Relaxed crystal structures

FeWCl5 (C2/m), relaxed in r2SCAN+U:
{"group": "C2/m", "cell": {"a": 6.353, "b": 17.992, "c": 6.433, "beta": 108.79}, "sites": [["Fe", "4g", 0, 0.1931, 0], ["W", "4g", 0, 0.4018, 0], ["Cl", "4i", 0.2276, 0.5, 0.235], ["Cl", "8j", 0.2342, 0.3007, 0.2247], ["Cl", "8j", 0.2536, 0.1051, 0.2272]]}

Rb3Fe2Cl9 (P-3m1), relaxed in r2SCAN+U:
{"group": "P-3m1", "cell": {"a": 7.001, "c": 8.703}, "sites": [["Rb", "1a", 0, 0, 0], ["Rb", "2d", "1/3", "2/3", 0.6583], ["Fe", "2d", "1/3", "2/3", 0.1813], ["Cl", "3e", 0.5, 0, 0], ["Cl", "6i", 0.1724, 0.3448, 0.3181]]}

RbFeCl4 (Cmcm), relaxed in r2SCAN+U:
{"group": "Cmcm", "cell": {"a": 5.02, "b": 14.005, "c": 9.571}, "sites": [["Rb", "4c", 0, 0.2964, 0.25], ["Fe", "4a", 0, 0, 0], ["Cl", "4b", 0.5, 0, 0], ["Cl", "4c", 0, 0.0406, 0.25], ["Cl", "8f", 0, 0.1601, 0.9558]]}

Rb2FeCl5 (P4/mmm), relaxed in r2SCAN+U:
{"group": "P4/mmm", "cell": {"a": 7.127, "c": 4.847}, "sites": [["Rb", "2e", 0, 0.5, 0.5], ["Fe", "1a", 0, 0, 0], ["Cl", "1b", 0, 0, 0.5], ["Cl", "4j", 0.2354, 0.2354, 0]]}

K2FeCl5 (P4/mmm), relaxed in r2SCAN+U:
{"group": "P4/mmm", "cell": {"a": 6.975, "c": 4.769}, "sites": [["K", "2e", 0, 0.5, 0.5], ["Fe", "1a", 0, 0, 0], ["Cl", "1b", 0, 0, 0.5], ["Cl", "4j", 0.2405, 0.2405, 0]]}

RbKFeCl5 (Pmmm), relaxed in r2SCAN+U:
{"group": "Pmmm", "cell": {"a": 6.975, "b": 7.133, "c": 4.806}, "sites": [["K", "1d", 0.5, 0, 0.5], ["Rb", "1g", 0, 0.5, 0.5], ["Fe", "1a", 0, 0, 0], ["Cl", "1c", 0, 0, 0.5], ["Cl", "4y", 0.2414, 0.2343, 0]]}
